Relaxed structures: R-3m RbLuS2(10-14) on P3221 SiO2(10-10)

3 cells of RbLuS2(10-14) on 4 of SiO2(10-10), with [3-2-1-1] along [1-210]; the film is strained by +0.5% and −0.5% in the plane and +0.3% along its normal. The learned potential PET-MAD placed the film on the substrate, for up to three pairs of terminations. DFT then relaxed up to 6 Å on each side of the interface, with the rest of the substrate held and the rest of the film rigid, and the same atoms of each slab alone.

The interface (21 Lu, 120 O, 21 Rb, 42 S and 60 Si atoms), relaxed in r2SCAN+rVV10:
264
Lattice="-9.748 0 0 -4.874 -10.7655 0 0 0 56" pbc="T T F"
O -10.149 -6.26 7.294
O -5.275 -6.26 7.294
O -5.275 -0.878 7.294
O -0.401 -0.878 7.294
Si -9.779 -7.012 8.545
Si -4.905 -7.012 8.545
Si -9.779 -1.629 8.545
Si -4.905 -1.629 8.545
O -10.487 -8.347 9.087
O -5.613 -8.347 9.087
O -10.487 -2.964 9.087
O -5.613 -2.964 9.087
O -8.673 -6.57 9.641
O -3.799 -6.57 9.641
O -8.673 -1.187 9.641
O -3.799 -1.187 9.641
O -12.494 -9.588 10.231
O -7.62 -9.588 10.231
O -7.62 -4.205 10.231
O -2.746 -4.205 10.231
Si -11.027 -8.972 10.477
Si -6.153 -8.972 10.477
Si -11.027 -3.589 10.477
Si -6.153 -3.589 10.477
Si -8.588 -5.385 10.753
Si -3.714 -5.385 10.753
Si -8.588 -0.003 10.753
Si -3.714 -0.003 10.753
O -10.067 -10.167 10.983
O -5.193 -10.167 10.983
O -10.067 -4.784 10.983
O -5.193 -4.784 10.983
O -11.06 -7.793 11.579
O -6.186 -7.793 11.579
O -6.186 -2.411 11.579
O -1.312 -2.411 11.579
O -8.052 -6.005 12.136
O -3.178 -6.005 12.136
O -8.052 -0.623 12.136
O -3.178 -0.623 12.136
Si -12.003 -7.187 12.739
Si -7.129 -7.187 12.739
Si -7.129 -1.804 12.739
Si -2.255 -1.804 12.739
O -12.946 -8.37 13.304
O -8.072 -8.37 13.304
O -8.072 -2.987 13.304
O -3.198 -2.987 13.304
O -11.078 -6.573 13.904
O -6.204 -6.573 13.904
O -6.204 -1.19 13.904
O -1.33 -1.19 13.904
O -10.093 -9.575 14.473
O -5.219 -9.575 14.473
O -10.093 -4.193 14.473
O -5.219 -4.193 14.473
Si -13.49 -8.971 14.698
Si -8.616 -8.971 14.698
Si -8.616 -3.588 14.698
Si -3.742 -3.588 14.698
Si -11.053 -5.383 14.998
Si -6.179 -5.383 14.998
Si -6.179 0 14.998
Si -1.305 0 14.998
O -12.53 -10.161 15.224
O -7.656 -10.161 15.224
O -7.656 -4.779 15.224
O -2.782 -4.779 15.224
O -8.641 -7.781 15.793
O -3.767 -7.781 15.793
O -8.641 -2.398 15.793
O -3.767 -2.398 15.793
O -10.51 -5.987 16.391
O -5.636 -5.987 16.391
O -5.636 -0.604 16.391
O -0.762 -0.604 16.391
Si -9.575 -7.177 16.959
Si -4.701 -7.177 16.959
Si -9.575 -1.794 16.959
Si -4.701 -1.794 16.959
O -10.51 -8.367 17.527
O -5.636 -8.367 17.527
O -10.51 -2.984 17.527
O -5.636 -2.984 17.527
O -8.641 -6.573 18.125
O -3.767 -6.573 18.125
O -8.641 -1.19 18.125
O -3.767 -1.19 18.125
O -12.53 -9.575 18.694
O -7.656 -9.575 18.694
O -7.656 -4.193 18.694
O -2.782 -4.193 18.694
Si -11.053 -8.971 18.919
Si -6.179 -8.971 18.919
Si -11.053 -3.588 18.919
Si -6.179 -3.588 18.919
Si -8.616 -5.383 19.219
Si -3.742 -5.383 19.219
Si -8.616 0 19.219
Si -3.742 0 19.219
O -10.093 -10.161 19.445
O -5.219 -10.161 19.445
O -10.093 -4.779 19.445
O -5.219 -4.779 19.445
O -11.078 -7.781 20.014
O -6.204 -7.781 20.014
O -6.204 -2.398 20.014
O -1.33 -2.398 20.014
O -8.073 -5.987 20.612
O -3.199 -5.987 20.612
O -8.073 -0.604 20.612
O -3.199 -0.604 20.612
Si -12.012 -7.177 21.18
Si -7.138 -7.177 21.18
Si -7.138 -1.794 21.18
Si -2.264 -1.794 21.18
O -12.947 -8.367 21.748
O -8.073 -8.367 21.748
O -8.073 -2.984 21.748
O -3.199 -2.984 21.748
O -11.078 -6.573 22.346
O -6.204 -6.573 22.346
O -6.204 -1.19 22.346
O -1.33 -1.19 22.346
O -10.093 -9.575 22.915
O -5.219 -9.575 22.915
O -10.093 -4.193 22.915
O -5.219 -4.193 22.915
Si -13.49 -8.971 23.14
Si -8.616 -8.971 23.14
Si -8.616 -3.588 23.14
Si -3.742 -3.588 23.14
Si -6.178 -10.764 23.438
Si -11.048 -5.369 23.418
Si -6.185 -5.373 23.415
Si -6.16 -0.036 23.487
O -2.779 -4.784 23.642
O -12.511 -10.155 23.685
O -7.657 -10.162 23.667
O -7.659 -4.779 23.656
O -3.751 -7.73 24.135
O -8.634 -7.759 24.196
O -8.714 -2.481 24.305
O -3.787 -2.469 24.38
O -5.624 -5.951 24.786
O -10.394 -5.848 24.808
O -0.756 -0.602 24.817
O -5.671 -0.772 24.861
Si -9.549 -7.109 25.334
Si -4.617 -7.077 25.312
Si -9.476 -1.661 25.465
Si -4.667 -1.828 25.631
O -10.672 -8.159 25.83
O -5.474 -8.227 26.006
O -3.468 -6.328 26.15
O -8.317 -0.954 26.321
O -5.203 -3.155 26.455
O -10.377 -2.539 26.499
O -8.594 -6.704 26.551
O -4.04 -0.881 26.847
O -7.638 -9.371 26.917
O -12.63 -9.318 27.099
Si -6.108 -8.94 27.312
Si -11.278 -8.502 27.276
O -6.415 -5.445 27.296
O -11.313 -4.748 27.356
Si -13.433 -10.659 27.52
Si -2.785 -5.777 27.466
O -8.694 -4.247 27.472
O -5.273 -10.313 27.57
Si -7.977 -5.702 27.631
Si -8.689 -10.276 27.746
Si -5.438 -4.201 27.712
Si -10.183 -3.637 27.66
O -10.119 -9.433 27.979
O -11.767 -7.131 28.118
O -3.975 -4.906 28.206
O -6.025 -7.981 28.572
O -8.112 -0.444 28.932
O -6.13 -3.495 28.96
S -8.556 -6.356 29.587
S -7.886 -10.479 29.737
S -10.309 -3.087 29.724
Rb -3.957 -2.689 30.396
Lu -6.44 -7.875 30.539
Lu -7.463 -4.047 30.482
Rb -10.858 -9.62 30.627
Lu -9.277 -0.721 30.577
Rb -12.16 -6.176 30.772
S -4.141 -8.959 31.106
S -5.461 -5.53 31.187
S -7.001 -1.676 31.334
S -8.359 -4.494 33.206
S -6.855 -8.126 33.34
S -10.021 -0.95 33.272
Rb -3.579 -0.223 33.491
Lu -4.339 -9.155 33.73
Lu -5.928 -5.575 33.74
Rb -1.874 -3.764 33.709
Rb -9.989 -7.347 33.783
Lu -7.541 -1.987 33.797
S -11.592 -10.155 34.008
S -3.426 -6.627 33.991
S -5.042 -3.051 34.012
S -4.377 -9.181 36.422
S -6.002 -5.593 36.422
S -7.627 -2.004 36.422
Lu -11.632 -10.242 36.662
Rb -7.569 -8.45 36.663
Lu -3.509 -6.654 36.662
Rb -9.194 -4.861 36.663
Lu -5.133 -3.065 36.662
Rb -1.07 -1.273 36.663
S -10.761 -7.715 36.902
S -2.637 -4.127 36.902
S -4.262 -0.538 36.902
S -11.701 -10.263 39.363
S -3.577 -6.675 39.363
S -5.202 -3.086 39.363
Rb -5.144 -9.532 39.604
Lu -10.832 -7.736 39.603
Rb -6.769 -5.943 39.604
Lu -2.708 -4.147 39.603
Rb -8.394 -2.355 39.604
Lu -4.333 -0.559 39.603
S -8.336 -8.797 39.843
S -9.961 -5.209 39.843
S -1.837 -1.62 39.843
S -10.901 -7.757 42.304
S -2.777 -4.168 42.304
S -4.402 -0.58 42.304
Rb -12.468 -10.614 42.545
Lu -8.407 -8.818 42.544
Rb -4.344 -7.025 42.545
Lu -10.032 -5.229 42.544
Rb -5.969 -3.437 42.545
Lu -1.909 -1.641 42.544
S -5.911 -9.879 42.784
S -7.536 -6.291 42.784
S -9.161 -2.702 42.784
S -8.465 -8.854 45.279
S -10.09 -5.265 45.279
S -1.967 -1.677 45.279
Lu -6.007 -9.907 45.495
Rb -11.616 -8.086 45.514
Lu -7.632 -6.319 45.495
Rb -3.493 -4.498 45.514
Lu -9.256 -2.73 45.495
Rb -5.118 -0.909 45.514
S -5.105 -7.345 45.598
S -6.73 -3.757 45.598
S -8.355 -0.168 45.598
S -5.927 -9.876 48.193
Lu -5.029 -7.313 48.167
S -7.552 -6.288 48.193
Lu -6.654 -3.724 48.167
S -9.177 -2.699 48.193
Lu -8.278 -0.136 48.167
S -12.428 -8.416 48.641
S -4.305 -4.828 48.641
S -5.93 -1.24 48.641
Rb -9.14 -9.133 48.695
Rb -10.765 -5.545 48.695
Rb -2.642 -1.956 48.695

The strained slab of R-3m RbLuS2(10-14) alone (21 Lu, 21 Rb and 42 S atoms), relaxed in r2SCAN+rVV10:
84
Lattice="-9.748 0 0 -4.874 -10.7655 0 0 0 32" pbc="T T F"
Rb -10.962 -9.942 6.903
Rb -12.588 -6.354 6.909
Rb -4.465 -2.763 6.898
S -7.662 -10.65 6.971
S -9.287 -7.061 6.972
S -10.911 -3.473 6.971
S -4.433 -9.2 7.416
Lu -6.942 -8.165 7.443
S -6.057 -5.611 7.416
Lu -8.566 -4.577 7.443
S -7.682 -2.023 7.416
Lu -10.191 -0.989 7.442
S -6.876 -8.137 10
S -8.5 -4.549 10
S -10.125 -0.961 10
Lu -4.362 -9.17 10.118
Rb -10.12 -7.404 10.107
Lu -5.987 -5.581 10.118
Rb -1.997 -3.817 10.106
Lu -7.611 -1.992 10.118
Rb -3.621 -0.228 10.108
S -11.661 -10.23 10.329
S -3.538 -6.642 10.329
S -5.162 -3.053 10.329
S -4.457 -9.2 12.816
S -6.082 -5.612 12.816
S -7.707 -2.023 12.816
Lu -11.712 -10.261 13.057
Rb -7.649 -8.468 13.058
Lu -3.589 -6.673 13.057
Rb -9.274 -4.88 13.058
Lu -5.213 -3.084 13.057
Rb -1.15 -1.291 13.058
S -10.841 -7.734 13.296
S -2.717 -4.145 13.296
S -4.342 -0.557 13.296
S -11.781 -10.282 15.757
S -3.657 -6.694 15.757
S -5.282 -3.105 15.757
Rb -5.224 -9.55 15.999
Lu -10.912 -7.755 15.998
Rb -6.849 -5.962 15.999
Lu -2.788 -4.166 15.998
Rb -8.474 -2.373 15.999
Lu -4.413 -0.578 15.998
S -8.416 -8.816 16.237
S -10.041 -5.227 16.237
S -1.917 -1.639 16.237
S -10.981 -7.776 18.698
S -2.857 -4.187 18.698
S -4.482 -0.599 18.698
Rb -12.548 -10.632 18.939
Lu -8.487 -8.837 18.938
Rb -4.424 -7.044 18.939
Lu -10.112 -5.248 18.938
Rb -6.049 -3.455 18.939
Lu -1.989 -1.66 18.938
S -5.991 -9.898 19.178
S -7.616 -6.309 19.178
S -9.241 -2.721 19.178
S -8.545 -8.873 21.673
S -10.17 -5.284 21.673
S -2.047 -1.696 21.673
Lu -6.087 -9.926 21.89
Rb -11.696 -8.105 21.908
Lu -7.712 -6.338 21.89
Rb -3.573 -4.516 21.908
Lu -9.336 -2.749 21.89
Rb -5.198 -0.928 21.908
S -5.185 -7.364 21.992
S -6.81 -3.776 21.992
S -8.435 -0.187 21.992
S -6.007 -9.895 24.587
Lu -5.109 -7.332 24.561
S -7.632 -6.306 24.587
Lu -6.734 -3.743 24.561
S -9.257 -2.718 24.587
Lu -8.358 -0.155 24.561
S -12.508 -8.435 25.035
S -4.385 -4.847 25.035
S -6.01 -1.258 25.035
Rb -9.22 -9.152 25.09
Rb -10.845 -5.563 25.09
Rb -2.722 -1.975 25.09

The interface (21 Lu, 120 O, 21 Rb, 42 S and 60 Si atoms), relaxed in r2SCAN+rVV10:
264
Lattice="-9.748 0 0 -4.874 -10.7655 0 0 0 53.76" pbc="T T F"
O -8.764 -6.82 6.58
O -3.89 -6.82 6.58
O -8.764 -1.437 6.58
O -3.89 -1.437 6.58
O -11.87 -10.005 6.818
O -6.995 -10.005 6.818
O -6.995 -4.622 6.818
O -2.122 -4.622 6.818
Si -8.28 -5.601 7.369
Si -3.406 -5.601 7.369
Si -8.28 -0.218 7.369
Si -3.406 -0.218 7.369
Si -10.784 -9.182 7.587
Si -5.91 -9.182 7.587
Si -10.784 -3.799 7.587
Si -5.91 -3.799 7.587
O -9.342 -9.734 7.675
O -4.468 -9.734 7.675
O -9.342 -4.351 7.675
O -4.468 -4.351 7.675
O -11.064 -7.964 8.531
O -6.19 -7.964 8.531
O -6.19 -2.581 8.531
O -1.316 -2.581 8.531
O -7.778 -5.902 8.933
O -2.904 -5.902 8.933
O -7.778 -0.52 8.933
O -2.904 -0.52 8.933
Si -11.986 -7.179 9.629
Si -7.112 -7.179 9.629
Si -7.112 -1.796 9.629
Si -2.238 -1.796 9.629
O -12.996 -8.296 10.203
O -8.122 -8.296 10.203
O -8.122 -2.913 10.203
O -3.248 -2.913 10.203
O -11.05 -6.605 10.815
O -6.176 -6.605 10.815
O -6.176 -1.223 10.815
O -1.302 -1.223 10.815
O -10.09 -9.585 11.338
O -5.216 -9.585 11.338
O -10.09 -4.202 11.338
O -5.216 -4.202 11.338
Si -13.493 -8.963 11.583
Si -8.619 -8.963 11.583
Si -8.619 -3.581 11.583
Si -3.745 -3.581 11.583
Si -11.053 -5.383 11.884
Si -6.179 -5.383 11.884
Si -6.179 0 11.884
Si -1.305 0 11.884
O -12.53 -10.161 12.11
O -7.656 -10.161 12.11
O -7.656 -4.779 12.11
O -2.782 -4.779 12.11
O -8.641 -7.781 12.678
O -3.767 -7.781 12.678
O -8.641 -2.398 12.678
O -3.767 -2.398 12.678
O -10.51 -5.987 13.276
O -5.636 -5.987 13.276
O -5.636 -0.604 13.276
O -0.762 -0.604 13.276
Si -9.575 -7.177 13.844
Si -4.701 -7.177 13.844
Si -9.575 -1.794 13.844
Si -4.701 -1.794 13.844
O -10.51 -8.367 14.413
O -5.636 -8.367 14.413
O -10.51 -2.984 14.413
O -5.636 -2.984 14.413
O -8.641 -6.573 15.01
O -3.767 -6.573 15.01
O -8.641 -1.19 15.01
O -3.767 -1.19 15.01
O -12.53 -9.575 15.579
O -7.656 -9.575 15.579
O -7.656 -4.193 15.579
O -2.782 -4.193 15.579
Si -11.053 -8.971 15.805
Si -6.179 -8.971 15.805
Si -11.053 -3.588 15.805
Si -6.179 -3.588 15.805
Si -8.616 -5.383 16.105
Si -3.742 -5.383 16.105
Si -8.616 0 16.105
Si -3.742 0 16.105
O -10.093 -10.161 16.331
O -5.219 -10.161 16.331
O -10.093 -4.779 16.331
O -5.219 -4.779 16.331
O -11.078 -7.781 16.899
O -6.204 -7.781 16.899
O -6.204 -2.398 16.899
O -1.33 -2.398 16.899
O -8.073 -5.987 17.497
O -3.199 -5.987 17.497
O -8.073 -0.604 17.497
O -3.199 -0.604 17.497
Si -12.012 -7.177 18.065
Si -7.138 -7.177 18.065
Si -7.138 -1.794 18.065
Si -2.264 -1.794 18.065
O -12.947 -8.367 18.634
O -8.073 -8.367 18.634
O -8.073 -2.984 18.634
O -3.199 -2.984 18.634
O -11.078 -6.573 19.232
O -6.204 -6.573 19.232
O -6.204 -1.19 19.232
O -1.33 -1.19 19.232
O -10.093 -9.575 19.8
O -5.219 -9.575 19.8
O -10.093 -4.193 19.8
O -5.219 -4.193 19.8
Si -13.49 -8.971 20.026
Si -8.616 -8.971 20.026
Si -8.616 -3.588 20.026
Si -3.742 -3.588 20.026
Si -11.053 -5.383 20.326
Si -6.179 -5.383 20.326
Si -6.179 0 20.326
Si -1.305 0 20.326
O -12.53 -10.161 20.552
O -7.656 -10.161 20.552
O -7.656 -4.779 20.552
O -2.782 -4.779 20.552
O -8.641 -7.781 21.12
O -3.767 -7.781 21.12
O -8.641 -2.398 21.12
O -3.767 -2.398 21.12
O -10.509 -5.971 21.72
O -5.667 -6.002 21.72
O -5.653 -0.64 21.716
O -0.735 -0.585 21.713
Si -4.704 -7.178 22.276
Si -9.545 -7.142 22.28
Si -9.501 -1.716 22.325
Si -4.589 -1.701 22.312
O -10.41 -8.366 22.857
O -5.63 -8.353 22.92
O -5.363 -2.931 23.053
O -10.426 -2.794 23.093
O -3.717 -6.503 23.343
O -8.57 -6.489 23.384
O -8.501 -1.003 23.388
O -3.622 -0.953 23.353
O -7.603 -4.078 23.824
O -2.711 -4.198 23.993
O -12.407 -9.395 24.118
Si -10.897 -8.843 24.323
Si -6.142 -3.577 24.271
Si -6.041 -8.894 24.392
Si -8.539 -5.277 24.448
Si -11.019 -3.529 24.409
O -7.507 -9.548 24.475
Si -3.609 -5.412 24.52
Si -13.313 -10.64 24.558
O -5.308 -5.014 24.734
Si -3.689 -0.01 24.686
O -10.02 -10.102 24.816
O -10.007 -4.74 24.772
O -5.043 -10.072 24.885
O -10.778 -7.539 25.269
O -5.875 -7.635 25.408
O -6.222 -2.557 25.519
O -1.498 -2.531 25.646
O -7.7 -5.805 25.727
O -3.206 -6.202 25.831
Si -6.129 -6.126 25.924
O -7.883 -0.586 25.908
O -3.461 -0.933 25.977
Si -7.528 -2.082 26.358
Si -11.778 -7.141 26.522
O -3.718 -3.644 26.602
Si -2.829 -2.322 26.624
O -8.56 -3.105 26.807
O -12.356 -8.491 27.109
O -5.576 -5.71 27.296
Rb -5.485 -9.89 27.91
S -11.033 -5.926 28.081
Lu -3.996 -4.837 28.445
S -2.493 -1.926 28.663
S -9.213 -9.281 28.786
Rb -7.628 -6.399 28.996
Lu -11.735 -8.484 29.137
S -5.988 -3.361 29.285
Rb -9.294 -3.097 29.276
S -7.561 -0.246 29.322
Lu -5.02 -0.917 29.358
S -4.399 -7.325 29.461
S -3.369 -4.587 31.551
S -11.493 -8.233 31.806
Rb -8.183 -8.916 31.904
S -4.96 -0.989 31.886
Lu -4.211 -7.114 32.004
Lu -5.796 -3.583 32.007
Rb -1.736 -1.715 31.959
Lu -12.412 -10.755 32.074
Rb -9.945 -5.394 32.059
S -6.719 -6.058 32.247
S -5.061 -9.694 32.273
S -8.309 -2.542 32.289
S -12.271 -10.713 34.711
S -4.148 -7.125 34.711
S -5.772 -3.536 34.711
Lu -5.017 -9.653 34.951
Rb -10.704 -7.857 34.952
Lu -6.641 -6.064 34.951
Rb -2.581 -4.268 34.952
Lu -8.266 -2.476 34.951
Rb -4.205 -0.68 34.952
S -7.512 -8.591 35.191
S -9.137 -5.003 35.191
S -1.014 -1.414 35.191
S -4.948 -9.631 37.652
S -6.572 -6.043 37.652
S -8.197 -2.454 37.652
Rb -11.504 -10.363 37.893
Lu -7.441 -8.571 37.892
Rb -3.381 -6.775 37.893
Lu -9.066 -4.982 37.892
Rb -5.005 -3.186 37.893
Lu -0.943 -1.394 37.892
S -9.937 -7.509 38.132
S -1.814 -3.921 38.132
S -3.438 -0.332 38.132
S -7.372 -8.549 40.593
S -8.997 -4.961 40.593
S -0.874 -1.372 40.593
Rb -13.929 -9.281 40.834
Lu -9.866 -7.489 40.833
Rb -5.805 -5.693 40.834
Lu -11.491 -3.9 40.833
Rb -7.43 -2.104 40.834
Lu -3.367 -0.312 40.833
S -10.737 -10.016 41.073
S -12.362 -6.427 41.073
S -4.238 -2.839 41.073
S -9.808 -7.453 43.568
S -11.432 -3.864 43.568
S -3.309 -0.276 43.568
Lu -10.641 -9.988 43.784
Rb -6.657 -8.22 43.803
Lu -12.266 -6.399 43.784
Rb -8.281 -4.632 43.803
Lu -4.143 -2.811 43.784
Rb -9.906 -1.043 43.803
S -13.168 -8.961 43.887
S -5.044 -5.372 43.887
S -6.669 -1.784 43.887
S -10.721 -10.019 46.482
Lu -13.244 -8.993 46.456
S -12.346 -6.43 46.482
Lu -5.121 -5.405 46.456
S -4.222 -2.842 46.482
Lu -6.745 -1.816 46.456
S -5.845 -7.89 46.93
S -7.469 -4.301 46.93
S -9.094 -0.713 46.93
Rb -7.508 -10.762 46.984
Rb -9.133 -7.173 46.984
Rb -10.757 -3.585 46.984
